Relaxed structures: Fm-3m PbSe(100) on P43212 Y2Ge2O7(001)

5 cells of PbSe(100) on 2 of Y2Ge2O7(001), with [031] along [110]; the film is strained by −1.0% and −1.0% in the plane and +0.5% along its normal. The learned potential PET-MAD placed the film on the substrate, for up to three pairs of terminations. DFT then relaxed up to 6 Å on each side of the interface, with the rest of the substrate held and the rest of the film rigid, and the same atoms of each slab alone.

The strained slab of Fm-3m PbSe(100) alone (40 Pb and 40 Se atoms), relaxed in r2SCAN+rVV10:
80
Lattice="6.7994 6.7994 0 -6.7994 6.7994 0 0 0 34.56" pbc="T T F"
Se -2.518 2.821 6.521
Se 2.923 5.539 6.521
Se -1.158 6.899 6.52
Se -5.237 8.261 6.52
Se 0.202 10.98 6.521
Pb 0.201 4.182 6.584
Pb -3.879 5.542 6.584
Pb 5.642 6.902 6.584
Pb 1.56 8.26 6.585
Pb -2.518 9.62 6.584
Pb -2.519 2.821 9.465
Se 0.203 4.179 9.494
Se -3.876 5.54 9.494
Pb 2.921 5.541 9.465
Pb -1.158 6.901 9.464
Se 5.643 6.899 9.494
Pb -5.238 8.261 9.464
Se 1.563 8.259 9.494
Se -2.516 9.619 9.494
Pb 0.202 10.98 9.465
Se -2.517 2.82 12.649
Pb 0.203 4.18 12.649
Pb -3.877 5.54 12.649
Se 2.923 5.54 12.649
Se -1.157 6.899 12.649
Pb 5.643 6.899 12.649
Se -5.236 8.259 12.649
Pb 1.563 8.259 12.649
Pb -2.517 9.619 12.649
Se 0.203 10.979 12.649
Pb -2.517 2.82 15.737
Se 0.203 4.18 15.737
Se -3.877 5.54 15.737
Pb 2.923 5.54 15.737
Pb -1.157 6.899 15.737
Se 5.643 6.899 15.737
Pb -5.236 8.259 15.737
Se 1.563 8.259 15.737
Se -2.517 9.619 15.737
Pb 0.203 10.979 15.737
Se -2.517 2.82 18.826
Pb 0.203 4.18 18.826
Pb -3.877 5.54 18.826
Se 2.923 5.54 18.826
Se -1.157 6.899 18.826
Pb 5.643 6.899 18.826
Se -5.236 8.259 18.826
Pb 1.563 8.259 18.826
Pb -2.517 9.619 18.826
Se 0.203 10.979 18.826
Pb -2.517 2.82 21.914
Se 0.203 4.18 21.914
Se -3.877 5.54 21.914
Pb 2.923 5.54 21.914
Pb -1.157 6.899 21.914
Se 5.643 6.899 21.914
Pb -5.236 8.259 21.914
Se 1.563 8.259 21.914
Se -2.517 9.619 21.914
Pb 0.203 10.979 21.914
Se -2.516 2.816 25.111
Pb 0.202 4.18 25.12
Pb -3.877 5.54 25.12
Se 2.924 5.536 25.111
Se -1.156 6.896 25.111
Pb 5.642 6.899 25.12
Se -5.235 8.256 25.111
Pb 1.562 8.259 25.12
Pb -2.517 9.619 25.12
Se 0.204 10.975 25.111
Pb -2.527 2.826 28.008
Se 0.204 4.176 28.029
Se -3.876 5.536 28.029
Pb 2.913 5.546 28.008
Pb -1.167 6.906 28.008
Se 5.643 6.896 28.029
Pb -5.247 8.266 28.008
Se 1.564 8.256 28.029
Se -2.516 9.616 28.029
Pb 0.193 10.986 28.008
